Relaxed point defects in ScAl3C3 (P63/mmc)

Each is one defect in a periodic cell, named by the atoms that it adds and removes. Nearby atoms may have rearranged, and its site needn't be the most stable one. Unless it was free, the lattice is the bulk crystal's, which may come from another functional.

C in place of one Sc atom (Al54C55Sc17, charge -2, atomic moments summing to 0.5 μB), loosely relaxed in r2SCAN:
126
Lattice="10.0377 0 0 5.0189 8.6929 0 0 0 16.7203" pbc="T T T"
Sc 6.7 0.009 0.005
Sc 10.023 5.804 0.038
C 1.085 0.624 0.786
C 5.007 0.999 1.361
C 3.349 3.829 1.361
C 6.657 3.854 1.355
C 10.03 3.837 1.509
C 8.335 6.781 1.479
C 11.705 6.764 1.537
C 8.233 1.016 1.633
C 4.986 6.628 1.629
C 1.912 1.113 1.67
Al 9.931 1.897 2.109
Al 8.274 4.789 2.145
Al 11.773 4.764 2.147
Al 6.616 7.614 2.12
Al 13.444 7.771 2.072
Al 6.593 1.986 2.188
Al 5.009 4.717 2.187
Al 10.009 7.818 2.152
Al 3.539 2.034 2.271
Al 8.31 0.959 3.925
Al 4.977 6.724 3.934
Al 11.712 6.764 3.906
Al 10.028 3.853 3.974
Al 8.351 6.763 4.037
C 10.012 1.915 4.132
C 6.663 7.725 4.128
C 3.355 1.937 4.226
C 6.656 1.939 4.201
C 5.003 4.8 4.2
C 8.348 4.823 4.153
C 11.694 4.825 4.156
C 10.027 7.72 4.159
C 13.365 7.722 4.153
Al 1.668 0.975 4.348
Al 3.328 3.871 4.447
Al 6.678 3.86 4.419
Al 5.017 0.953 4.456
Al 13.372 7.726 6.138
Al 3.328 1.923 6.224
Al 6.749 1.897 6.194
Al 9.967 1.948 6.154
Al 8.411 4.849 6.181
Al 5.012 4.897 6.192
Al 11.628 4.874 6.174
Al 10.042 7.638 6.179
Al 6.663 7.672 6.156
C 5.023 0.934 6.786
C 1.645 0.955 6.777
C 3.317 3.885 6.787
C 6.699 3.871 6.79
C 8.359 6.744 6.932
C 5.004 6.763 6.945
C 8.357 0.955 6.951
C 10.02 3.87 6.952
C 11.693 6.75 6.978
Sc 5.022 2.898 8.319
Sc 13.387 5.815 8.344
Sc 15.033 8.682 8.349
Sc 8.363 2.867 8.372
Sc 11.684 2.879 8.355
Sc 6.664 5.808 8.364
Sc 10.031 5.79 8.401
Sc 8.337 8.678 8.355
Sc 11.73 8.686 8.352
C 3.345 1.93 9.703
C 6.68 1.937 9.742
C 10.041 1.914 9.724
C 5.018 4.815 9.741
C 6.68 7.739 9.719
C 13.396 7.735 9.741
C 8.343 4.815 9.915
C 11.725 4.812 9.895
C 10.029 7.749 9.891
Al 5.009 1.038 10.527
Al 3.403 3.818 10.523
Al 6.623 3.822 10.531
Al 10.039 3.781 10.513
Al 8.295 6.8 10.512
Al 11.77 6.795 10.51
Al 1.66 0.956 10.562
Al 8.372 0.954 10.565
Al 5.014 6.772 10.56
Al 8.359 4.823 12.268
Al 11.709 4.824 12.292
Al 10.034 7.725 12.295
C 1.661 0.955 12.546
C 5.013 0.967 12.543
C 3.346 3.856 12.538
C 6.689 3.858 12.543
C 10.037 3.88 12.495
C 8.384 6.746 12.492
C 5.017 6.77 12.545
C 11.696 6.752 12.504
C 8.374 0.958 12.553
Al 6.708 1.914 12.745
Al 5.016 4.848 12.733
Al 3.314 1.912 12.79
Al 10.038 1.948 12.799
Al 6.711 7.709 12.806
Al 13.365 7.714 12.775
Al 5.024 0.879 14.547
Al 3.287 3.919 14.538
Al 6.752 3.897 14.543
Al 10.01 3.967 14.496
Al 8.443 6.692 14.497
Al 11.632 6.719 14.519
Al 1.572 0.902 14.646
Al 8.438 0.91 14.633
Al 5.011 6.848 14.619
C 6.784 7.642 15.026
C 10.022 2.049 15.053
C 13.292 7.666 15.106
C 3.322 1.921 15.165
C 6.7 1.909 15.187
C 5.012 4.846 15.182
C 8.377 4.833 15.337
C 11.681 4.838 15.336
C 10.032 7.688 15.341
Sc 11.674 2.965 16.611
Sc 5.003 2.888 16.655
Sc 8.359 2.88 16.688
Sc 6.673 5.796 16.677
Sc 13.4 5.832 16.71
Sc 8.365 8.652 16.654

C in place of one Sc atom (Al54C55Sc17, charge -4, atomic moments summing to 0.5 μB), loosely relaxed in r2SCAN:
126
Lattice="10.0377 0 0 5.0189 8.6929 0 0 0 16.7203" pbc="T T T"
Sc 3.289 0.043 0.029
Sc 6.684 0.011 0.008
Sc 10.031 5.806 0.035
C 1.153 0.739 0.685
C 5.054 1.012 1.364
C 3.385 3.862 1.373
C 6.666 3.858 1.358
C 10.035 3.832 1.547
C 8.329 6.777 1.52
C 11.704 6.761 1.536
C 8.231 1.007 1.624
C 4.994 6.647 1.621
C 1.949 1.083 1.802
Al 9.985 1.825 2.032
Al 8.273 4.776 2.135
Al 11.786 4.761 2.142
Al 6.596 7.706 2.071
Al 10.018 7.83 2.144
Al 13.444 7.77 2.056
Al 3.579 2.048 2.248
Al 6.606 1.992 2.182
Al 5.023 4.735 2.179
Al 8.326 0.964 3.9
Al 10.028 3.832 3.898
Al 4.992 6.738 3.914
Al 8.338 6.767 3.936
Al 11.711 6.761 3.901
Al 1.705 0.997 3.961
C 10.019 1.904 4.122
C 8.358 4.826 4.146
C 6.664 7.733 4.128
C 13.366 7.721 4.146
C 6.67 1.942 4.199
C 3.379 1.951 4.22
C 5.013 4.813 4.196
C 11.694 4.82 4.151
C 10.024 7.721 4.151
Al 3.338 3.878 4.439
Al 6.687 3.865 4.411
Al 5.027 0.956 4.453
Al 10.022 1.917 6.129
Al 6.671 7.729 6.134
Al 13.375 7.727 6.134
Al 3.286 1.9 6.201
Al 6.76 1.897 6.188
Al 5.018 4.906 6.186
Al 8.424 4.858 6.168
Al 11.622 4.862 6.169
Al 10.028 7.634 6.172
C 5.021 0.935 6.775
C 3.319 3.882 6.777
C 6.704 3.874 6.78
C 1.651 0.955 6.918
C 8.367 0.952 6.949
C 8.357 6.747 6.948
C 5.008 6.772 6.944
C 10.022 3.863 6.956
C 11.691 6.748 6.97
Sc 5.015 2.895 8.309
Sc 6.669 5.82 8.349
Sc 13.385 5.813 8.344
Sc 11.727 8.687 8.349
Sc 8.375 2.866 8.356
Sc 11.682 2.861 8.362
Sc 10.027 5.789 8.406
Sc 8.32 8.687 8.361
Sc 15.042 8.687 8.35
C 3.344 1.931 9.717
C 6.674 1.936 9.738
C 10.03 1.917 9.733
C 5.014 4.812 9.738
C 6.674 7.73 9.733
C 13.388 7.731 9.747
C 8.339 4.816 9.911
C 11.724 4.812 9.903
C 10.028 7.748 9.902
Al 5.002 1.038 10.539
Al 3.4 3.813 10.535
Al 6.621 3.822 10.53
Al 10.033 3.781 10.52
Al 8.29 6.799 10.521
Al 11.765 6.793 10.518
Al 1.648 0.951 10.58
Al 8.365 0.956 10.569
Al 5.011 6.765 10.565
Al 8.356 4.825 12.292
Al 11.704 4.821 12.31
Al 10.028 7.724 12.317
C 6.683 3.856 12.549
C 10.031 3.881 12.496
C 8.375 6.747 12.5
C 11.691 6.749 12.509
C 5.007 6.76 12.549
C 1.643 0.948 12.562
C 4.998 0.967 12.556
C 8.359 0.954 12.551
C 3.337 3.844 12.553
Al 3.287 1.896 12.833
Al 6.695 1.91 12.777
Al 10.029 1.946 12.844
Al 5.004 4.838 12.767
Al 6.7 7.712 12.843
Al 13.358 7.71 12.783
Al 10.022 3.967 14.508
Al 8.445 6.706 14.517
Al 11.625 6.713 14.529
Al 5.003 0.866 14.567
Al 8.416 0.903 14.633
Al 3.257 3.901 14.562
Al 6.759 3.901 14.554
Al 4.994 6.832 14.628
Al 1.518 0.873 14.771
C 9.971 2.057 15.003
C 6.762 7.602 15.012
C 13.284 7.661 15.097
C 3.323 1.915 15.176
C 6.686 1.909 15.173
C 5.001 4.831 15.174
C 8.382 4.837 15.341
C 11.672 4.836 15.334
C 10.031 7.685 15.338
Sc 5.017 2.899 16.645
Sc 8.39 2.858 16.686
Sc 11.686 2.865 16.704
Sc 6.682 5.823 16.685
Sc 13.388 5.806 16.717

C in place of one Al atom (Al53C55Sc18, charge +1), loosely relaxed in r2SCAN:
126
Lattice="10.0377 0 0 5.0189 8.6929 0 0 0 16.7203" pbc="T T T"
Sc 10.041 0.013 0.036
Sc 8.376 2.896 0.036
Sc 11.703 2.896 0.029
C 5.017 0.964 1.437
C 3.345 3.863 1.444
C 5.015 6.76 1.449
C 8.36 6.758 1.442
C 11.709 6.759 1.435
C 1.678 0.963 1.471
C 8.355 0.96 1.47
C 6.688 3.862 1.451
C 10.035 3.87 1.473
Al 3.35 1.928 2.169
Al 6.685 1.926 2.17
Al 10.036 1.931 2.178
Al 5.016 4.829 2.167
Al 8.364 4.833 2.172
Al 11.709 4.834 2.168
Al 6.695 7.727 2.171
Al 10.036 7.725 2.16
Al 13.375 7.724 2.17
Al 1.673 0.962 4.181
Al 5.016 0.964 4.179
Al 8.36 0.963 4.184
C 3.345 1.93 4.179
C 6.683 1.929 4.179
C 10.033 1.928 4.179
Al 3.344 3.862 4.182
Al 6.688 3.862 4.175
Al 10.034 3.865 4.18
C 5.014 4.826 4.178
C 8.356 4.828 4.181
C 11.709 4.828 4.177
Al 5.015 6.759 4.179
Al 8.361 6.759 4.173
Al 11.707 6.759 4.182
C 6.687 7.719 4.18
C 10.032 7.723 4.179
C 13.377 7.72 4.179
Al 3.349 1.926 6.189
Al 6.685 1.927 6.189
Al 10.038 1.933 6.18
Al 5.018 4.828 6.19
Al 8.362 4.835 6.19
Al 11.708 4.835 6.187
Al 6.696 7.722 6.189
Al 10.034 7.726 6.197
Al 13.376 7.725 6.188
C 1.678 0.959 6.885
C 5.016 0.965 6.921
C 8.357 0.962 6.886
C 3.344 3.862 6.907
C 6.687 3.862 6.913
C 10.035 3.872 6.885
C 5.015 6.758 6.91
C 8.361 6.759 6.926
C 11.708 6.759 6.918
Sc 10.038 0.011 8.325
Sc 8.376 2.895 8.326
Sc 11.704 2.895 8.325
Sc 3.353 0.003 8.369
Sc 5.018 2.908 8.361
Sc 3.351 5.795 8.36
Sc 6.688 5.794 8.364
Sc 10.043 5.801 8.369
Sc 11.71 8.692 8.369
C 10.04 1.935 9.643
C 5.022 4.834 9.812
C 10.045 7.733 9.822
C 13.389 7.749 9.847
C 3.331 1.931 9.861
C 6.715 1.928 9.865
C 8.383 4.823 9.864
C 11.7 4.819 9.863
C 6.693 7.75 9.878
Al 1.608 1.017 10.478
Al 5.021 0.973 10.543
Al 8.437 1.003 10.482
Al 10.042 3.786 10.479
Al 3.352 3.869 10.535
Al 6.692 3.869 10.533
Al 5.012 6.763 10.533
Al 8.373 6.764 10.54
Al 11.721 6.764 10.542
C 5.025 0.982 12.54
C 1.339 1.173 12.538
C 8.712 1.168 12.541
C 10.042 1.936 12.54
Al 6.766 1.962 12.538
C 10.048 3.474 12.539
C 3.365 3.878 12.54
C 6.688 3.877 12.539
Al 5.024 4.835 12.538
Al 8.381 4.762 12.53
Al 11.703 4.76 12.542
C 5.027 6.755 12.539
C 8.366 6.764 12.54
C 11.725 6.764 12.539
Al 10.044 7.733 12.54
Al 6.641 7.777 12.498
Al 3.279 1.964 12.551
Al 13.445 7.777 12.581
Al 5.023 0.971 14.537
Al 3.352 3.87 14.545
Al 6.695 3.87 14.545
Al 5.035 6.761 14.545
Al 8.362 6.766 14.538
Al 11.712 6.762 14.537
Al 1.604 1.003 14.597
Al 8.439 1.016 14.602
Al 10.04 3.787 14.599
C 3.329 1.927 15.209
C 6.714 1.929 15.214
C 8.383 4.823 15.222
C 11.699 4.822 15.214
C 6.694 7.749 15.234
C 13.392 7.751 15.197
C 5.023 4.832 15.268
C 10.041 7.731 15.257
C 10.043 1.937 15.437
Sc 6.689 0 16.708
Sc 5.024 2.907 16.718
Sc 3.356 5.795 16.716
Sc 6.691 5.798 16.718
Sc 10.037 5.802 16.711
Sc 8.369 8.691 16.71

Sc in place of one C atom (Al54C53Sc19, charge +1), loosely relaxed in r2SCAN:
126
Lattice="10.0377 0 0 5.0189 8.6929 0 0 0 16.7203" pbc="T T T"
Sc 5.012 2.921 0.09
C 10.028 4.049 1.177
C 8.396 6.783 1.344
C 11.68 6.788 1.347
C 1.6 0.976 1.413
C 8.415 0.984 1.391
C 5.014 6.848 1.445
C 5.015 0.979 1.604
C 3.316 3.897 1.572
C 6.701 3.902 1.573
Al 10.008 2.29 1.883
Al 8.421 4.896 2.125
Al 11.639 4.901 2.129
Al 6.82 7.645 2.119
Al 13.258 7.663 2.121
Al 3.22 1.906 2.194
Al 6.806 1.913 2.182
Al 5.007 4.948 2.171
Al 10.036 7.668 2.163
Sc 10.053 0.352 3.246
Al 5.021 0.959 3.883
Al 3.332 3.887 3.918
Al 6.691 3.892 3.91
C 3.418 1.98 4.223
C 6.62 1.984 4.217
Al 10.022 3.617 4.169
C 5.008 4.813 4.188
C 8.4 4.777 4.151
C 11.653 4.773 4.151
C 6.688 7.738 4.196
C 10.035 7.727 4.184
C 13.398 7.756 4.194
Al 8.387 6.721 4.405
Al 11.688 6.726 4.418
Al 5.024 6.68 4.519
Al 1.925 0.953 4.723
Al 8.125 0.979 4.722
Al 10.053 1.852 6.237
Al 6.515 2.033 6.247
Al 5.014 4.709 6.208
Al 8.346 4.724 6.158
Al 11.726 4.721 6.161
Al 10.037 7.805 6.199
Al 3.516 2.027 6.251
Al 6.721 7.658 6.278
Al 13.364 7.666 6.277
C 1.753 0.936 6.825
C 8.295 0.954 6.809
C 10.037 3.775 6.844
C 5.022 6.718 6.778
C 8.391 6.709 6.793
C 11.693 6.712 6.776
C 3.36 3.856 7.025
C 6.674 3.861 7.025
C 5.018 0.977 7.056
Sc 10.03 5.771 8.322
Sc 1.669 2.881 8.378
Sc 8.367 2.876 8.368
Sc 3.321 5.747 8.39
Sc 6.713 5.744 8.384
Sc 5.025 8.665 8.41
Sc 8.388 8.688 8.407
Sc 11.685 8.692 8.409
Sc 5.019 2.898 8.498
C 10.045 1.912 9.747
C 8.385 4.831 9.73
C 11.699 4.833 9.727
C 6.693 7.725 9.745
C 10.043 7.703 9.739
C 13.392 7.722 9.733
C 3.339 1.916 9.907
C 6.712 1.912 9.885
C 5.024 4.838 9.913
Al 1.637 0.938 10.547
Al 8.406 0.94 10.547
Al 3.277 3.882 10.542
Al 6.768 3.873 10.541
Al 10.038 3.876 10.542
Al 8.376 6.744 10.546
Al 11.701 6.746 10.545
Al 5.023 6.811 10.538
Al 5.029 0.902 10.553
Al 5.021 4.837 12.314
Al 3.346 1.934 12.38
Al 6.698 1.934 12.42
C 1.676 0.973 12.538
C 5.024 0.975 12.533
C 8.374 0.971 12.538
C 3.355 3.87 12.525
C 6.692 3.87 12.524
C 10.043 3.879 12.529
C 5.023 6.766 12.53
C 8.369 6.772 12.528
C 11.717 6.772 12.528
Al 10.042 1.944 12.687
Al 8.358 4.839 12.743
Al 11.722 4.838 12.739
Al 6.691 7.733 12.69
Al 10.04 7.737 12.714
Al 13.389 7.73 12.693
Al 1.712 0.999 14.541
Al 5.012 1.045 14.535
Al 8.331 0.992 14.542
Al 3.433 3.855 14.521
Al 6.603 3.864 14.519
Al 10.041 3.884 14.538
Al 5.02 6.728 14.536
Al 8.354 6.799 14.539
Al 11.722 6.794 14.542
C 8.331 4.842 15.117
C 11.746 4.838 15.124
C 10.038 7.766 15.149
C 10.038 1.957 15.169
C 6.688 7.735 15.164
C 13.388 7.733 15.169
C 3.362 1.956 15.317
C 6.673 1.96 15.296
C 5.02 4.831 15.34
Sc 1.715 2.972 16.61
Sc 8.318 2.963 16.589
Sc 10.034 5.867 16.635
Sc 3.352 0.044 16.702
Sc 6.681 0.041 16.699
Sc 10.039 0.032 16.709
Sc 6.679 5.824 16.672
Sc 13.39 5.827 16.673

Sc in place of one C atom (Al54C53Sc19, charge +3), loosely relaxed in r2SCAN:
126
Lattice="10.0377 0 0 5.0189 8.6929 0 0 0 16.7203" pbc="T T T"
Sc 6.713 5.808 0.039
C 1.707 0.994 1.279
C 3.354 3.866 1.319
C 10.08 3.884 1.287
C 8.436 1.004 1.507
C 5.008 0.988 1.592
C 6.713 3.849 1.593
C 11.724 6.739 1.593
C 5.019 6.787 1.594
C 8.361 6.765 1.634
Al 10.161 2.001 2
Al 6.747 1.901 2.13
Al 3.225 2.025 2.123
Al 11.741 4.685 2.116
Al 10.042 7.727 2.093
Al 13.386 7.786 2.131
Al 4.966 4.797 2.164
Al 8.459 4.777 2.152
Al 6.691 7.847 2.162
Al 4.875 1.034 3.756
Al 11.696 6.596 3.757
Al 6.695 3.844 3.922
Al 5.006 6.769 3.919
Al 8.367 6.758 3.932
Sc 8.75 1.182 4.127
C 3.276 1.98 4.149
C 11.716 4.737 4.147
C 6.635 1.845 4.211
C 8.423 4.741 4.174
C 5.047 4.842 4.177
C 13.282 7.709 4.208
C 6.65 7.808 4.18
C 10.108 7.766 4.2
Al 10.11 3.703 4.28
Al 1.609 1.078 4.424
Al 3.384 3.885 4.466
Al 11.698 8.679 5.155
Al 3.45 1.894 6.175
Al 6.698 2.155 6.237
Al 8.368 4.839 6.187
Al 5.117 4.883 6.188
Al 11.703 4.923 6.169
Al 9.865 7.622 6.24
Al 13.579 7.612 6.233
Al 6.704 7.692 6.192
Al 10.081 1.982 6.368
C 8.366 0.962 6.761
C 3.391 3.892 6.762
C 5.118 0.923 6.862
C 1.738 0.959 6.867
C 10.062 3.928 6.943
C 11.723 6.864 6.854
C 6.725 3.933 7.015
C 5.093 6.748 7.017
C 8.326 6.733 6.989
Sc 6.705 0.006 8.318
Sc 1.724 2.929 8.342
Sc 0.052 0.009 8.423
Sc 3.357 0.022 8.411
Sc 5.052 2.932 8.414
Sc 8.4 2.944 8.434
Sc 3.393 5.797 8.412
Sc 6.724 5.813 8.395
Sc 10.064 5.783 8.419
C 3.381 1.961 9.747
C 10.076 1.952 9.745
C 6.724 1.957 9.817
C 11.759 4.843 9.763
C 13.423 7.744 9.818
C 5.04 4.842 9.894
C 8.414 4.843 9.912
C 10.075 7.749 9.861
C 6.73 7.767 9.885
Al 5.038 1.007 10.535
Al 8.408 0.99 10.534
Al 6.724 3.863 10.539
Al 5.043 6.796 10.536
Al 8.406 6.794 10.536
Al 11.758 6.76 10.532
Al 1.706 1.042 10.551
Al 10.124 3.848 10.55
Al 3.34 3.852 10.553
Al 5.051 4.848 12.373
Al 8.402 4.85 12.364
Al 6.728 7.749 12.405
Al 10.073 7.747 12.42
C 1.709 0.99 12.542
C 5.056 0.985 12.537
C 8.396 0.985 12.535
Al 6.723 1.953 12.501
C 3.384 3.885 12.546
C 6.727 3.887 12.547
C 10.075 3.884 12.541
C 5.056 6.782 12.545
C 8.403 6.784 12.545
C 11.746 6.785 12.535
Al 13.418 7.745 12.495
Al 10.067 1.949 12.726
Al 3.382 1.95 12.713
Al 11.746 4.852 12.675
Al 1.703 0.92 14.532
Al 5.076 0.959 14.536
Al 8.359 0.961 14.536
Al 3.424 3.916 14.538
Al 6.717 3.91 14.541
Al 10.014 3.921 14.528
Al 5.069 6.759 14.541
Al 8.384 6.767 14.535
Al 11.734 6.812 14.533
C 3.391 1.94 15.176
C 10.053 1.944 15.158
C 11.739 4.871 15.194
C 6.717 1.943 15.302
C 8.377 4.863 15.34
C 6.727 7.722 15.33
C 10.071 7.747 15.335
C 13.407 7.742 15.302
C 5.064 4.858 15.357
Sc 1.696 2.911 16.577
Sc 0.021 0.014 16.674
Sc 3.339 0.03 16.678
Sc 6.706 0.004 16.666
Sc 5.03 2.92 16.705
Sc 8.393 2.91 16.67
Sc 3.373 5.792 16.701
Sc 10.064 5.775 16.674

Sc in place of one C atom (Al54C53Sc19, charge +5), relaxed in r2SCAN:
126
Lattice="10.0377 0 0 5.0189 8.6929 0 0 0 16.7203" pbc="T T T"
Sc 1.719 2.879 0.02
Sc 5.016 2.878 0.011
Sc 8.387 2.892 0.041
Sc 6.714 5.817 0.014
Sc 10.057 5.82 0.018
Sc 5.066 8.674 0.012
Sc 11.706 8.671 0.002
Sc 8.39 8.689 0.088
C 11.734 6.74 1.341
C 8.377 0.96 1.363
C 6.711 3.845 1.404
C 10.046 3.847 1.367
C 3.354 3.866 1.354
C 5.019 6.743 1.372
C 1.669 0.966 1.503
C 5.044 0.96 1.513
C 8.38 6.731 1.492
Al 6.738 1.921 2.143
Al 5.008 4.826 2.137
Al 8.39 4.793 2.146
Al 11.739 4.835 2.147
Al 6.672 7.695 2.149
Al 13.386 7.703 2.141
Al 10.018 1.936 2.152
Al 3.357 1.975 2.153
Al 10.1 7.685 2.152
Al 1.68 0.959 3.974
Al 5.031 0.956 3.962
Al 8.378 6.749 3.995
C 3.353 1.916 4.145
C 6.703 1.917 4.143
Al 6.707 3.848 4.107
C 5.03 4.815 4.141
C 8.376 4.815 4.146
C 11.719 4.818 4.14
C 6.704 7.718 4.143
C 10.042 7.718 4.137
C 13.391 7.715 4.137
Al 8.38 0.957 4.206
C 10.047 1.919 4.153
Al 10.05 3.847 4.192
Al 5.033 6.754 4.196
Al 3.356 3.847 4.256
Al 11.714 6.757 4.301
Al 3.356 1.849 6.133
Al 6.664 1.911 6.129
Al 5.06 4.817 6.136
Al 11.703 4.816 6.135
Al 8.364 4.856 6.133
Al 6.751 7.747 6.132
Al 13.401 7.727 6.132
Al 9.981 7.765 6.122
Al 10.075 1.904 6.162
C 3.353 3.83 6.827
C 5.046 6.761 6.845
C 11.695 6.764 6.775
C 5.014 0.955 6.942
C 8.373 0.954 6.867
C 6.703 3.846 6.897
C 10.043 3.845 6.884
C 8.368 6.764 6.933
C 1.675 0.956 6.979
Sc 8.309 2.942 8.219
Sc 1.777 2.952 8.236
Sc 10.057 5.834 8.232
Sc 5.038 8.586 8.245
Sc 11.703 8.675 8.233
Sc 5.014 2.894 8.274
Sc 3.376 5.789 8.256
Sc 6.701 5.822 8.295
Sc 3.356 0 8.391
C 11.807 4.881 9.647
C 4.964 4.865 9.665
C 13.394 7.619 9.651
C 6.788 1.95 9.811
C 8.393 4.739 9.813
C 3.354 1.959 9.896
C 6.675 7.704 9.883
C 10.062 7.708 9.896
Al 8.15 0.575 10.534
Al 1.667 0.968 10.531
Al 5.104 0.992 10.525
Al 3.357 3.938 10.526
Al 6.456 3.993 10.461
Al 4.968 6.717 10.525
Al 8.377 6.685 10.527
Al 11.787 6.73 10.51
Al 10.263 4.331 10.565
Sc 8.405 2.892 11.376
Al 3.37 1.936 12.305
Al 6.701 7.709 12.319
Al 10.057 7.72 12.305
C 1.734 0.935 12.533
C 5.002 0.939 12.543
C 8.394 0.989 12.506
C 6.758 3.826 12.508
C 10.039 3.843 12.502
C 3.372 3.856 12.536
C 5.044 6.748 12.535
C 8.384 6.799 12.544
C 11.726 6.759 12.53
Al 5.031 4.822 12.794
Al 13.408 7.684 12.838
Al 6.595 1.861 12.948
Al 11.77 4.837 12.856
Al 10.179 1.852 12.964
Al 8.369 4.957 12.963
Al 1.826 0.883 14.571
Al 4.91 0.885 14.565
Al 8.383 0.945 14.622
Al 3.379 3.752 14.553
Al 6.702 3.855 14.62
Al 10.068 3.864 14.628
Al 5.125 6.789 14.553
Al 11.634 6.81 14.552
Al 8.384 6.907 14.569
C 6.676 1.898 15.106
C 10.09 1.903 15.096
C 5.04 4.814 15.143
C 11.737 4.824 15.114
C 8.383 4.857 15.106
C 13.4 7.711 15.122
C 3.367 1.897 15.375
C 6.727 7.729 15.374
C 10.032 7.736 15.376
Sc 3.363 5.791 16.656

Sc in place of one C atom (Al54C53Sc19, charge +2, atomic moments summing to 0.6 μB), relaxed in r2SCAN:
126
Lattice="10.0377 0 0 5.0189 8.6929 0 0 0 16.7203" pbc="T T T"
Sc 5.018 2.92 0.083
C 10.032 4.041 1.183
C 8.394 6.772 1.337
C 11.679 6.777 1.335
C 1.612 0.969 1.403
C 8.422 0.973 1.397
C 5.015 6.835 1.435
C 5.019 0.971 1.586
C 3.323 3.893 1.562
C 6.705 3.895 1.565
Al 10.03 2.279 1.889
Al 8.421 4.889 2.132
Al 11.647 4.893 2.133
Al 6.82 7.64 2.122
Al 13.254 7.642 2.125
Al 3.23 1.913 2.188
Al 6.805 1.913 2.187
Al 5.013 4.941 2.176
Al 10.037 7.667 2.168
Sc 10.04 0.33 3.25
Al 5.017 0.956 3.899
Al 3.339 3.885 3.932
Al 6.694 3.886 3.925
C 3.41 1.977 4.219
C 6.622 1.978 4.218
Al 10.032 3.627 4.184
C 5.014 4.809 4.191
C 8.404 4.774 4.153
C 11.662 4.771 4.155
C 6.678 7.746 4.193
C 10.032 7.724 4.182
C 13.392 7.744 4.19
Al 8.384 6.72 4.413
Al 11.683 6.721 4.429
Al 5.02 6.672 4.536
Al 1.914 0.962 4.722
Al 8.12 0.965 4.728
Al 5.016 4.704 6.212
Al 8.346 4.726 6.163
Al 11.727 4.722 6.166
Al 10.033 7.803 6.201
Al 10.04 1.852 6.259
Al 3.512 2.026 6.252
Al 6.515 2.03 6.25
Al 6.715 7.665 6.279
Al 13.36 7.663 6.281
C 1.752 0.946 6.814
C 8.291 0.95 6.817
C 10.036 3.778 6.847
C 5.019 6.716 6.775
C 8.384 6.713 6.788
C 11.688 6.712 6.778
C 3.36 3.856 7.027
C 6.676 3.858 7.026
C 5.016 0.977 7.055
Sc 10.031 5.773 8.324
Sc 6.664 -0.001 8.408
Sc 1.668 2.882 8.38
Sc 8.36 2.88 8.373
Sc 3.321 5.747 8.392
Sc 6.709 5.746 8.382
Sc 5.013 8.662 8.415
Sc 8.386 8.688 8.407
Sc 5.017 2.9 8.498
C 8.384 4.836 9.732
C 11.697 4.836 9.728
C 6.691 7.727 9.743
C 10.042 7.705 9.74
C 13.391 7.724 9.738
C 10.042 1.915 9.753
C 3.336 1.918 9.918
C 6.709 1.916 9.901
C 5.022 4.84 9.91
Al 1.634 0.938 10.543
Al 5.025 0.901 10.55
Al 8.405 0.941 10.544
Al 3.277 3.89 10.54
Al 6.765 3.884 10.539
Al 10.036 3.88 10.54
Al 8.375 6.748 10.543
Al 11.701 6.749 10.543
Al 5.023 6.809 10.537
Al 3.346 1.939 12.347
Al 5.022 4.84 12.313
Al 6.697 1.939 12.377
C 1.676 0.978 12.536
C 5.024 0.981 12.533
C 8.373 0.977 12.538
C 3.356 3.874 12.525
C 6.691 3.874 12.525
C 10.043 3.883 12.528
C 5.024 6.769 12.531
C 8.37 6.777 12.526
C 11.716 6.777 12.527
Al 10.041 1.947 12.654
Al 8.358 4.843 12.722
Al 11.723 4.843 12.719
Al 6.692 7.737 12.672
Al 10.04 7.742 12.697
Al 13.39 7.735 12.673
Al 1.71 1.001 14.534
Al 8.332 0.996 14.538
Al 5.016 1.051 14.528
Al 3.433 3.855 14.514
Al 6.611 3.861 14.514
Al 10.041 3.884 14.531
Al 5.023 6.737 14.533
Al 8.356 6.798 14.534
Al 11.724 6.798 14.536
C 8.335 4.846 15.13
C 11.747 4.844 15.137
C 10.038 1.964 15.194
C 6.694 7.742 15.179
C 13.388 7.74 15.183
C 10.039 7.774 15.163
C 3.365 1.965 15.33
C 6.674 1.966 15.323
C 5.023 4.841 15.348
Sc 1.713 2.967 16.596
Sc 8.326 2.961 16.59
Sc 10.036 5.862 16.641
Sc 3.348 0.041 16.694
Sc 6.686 0.041 16.7
Sc 10.04 0.033 16.715
Sc 6.682 5.819 16.669
Sc 13.39 5.819 16.668
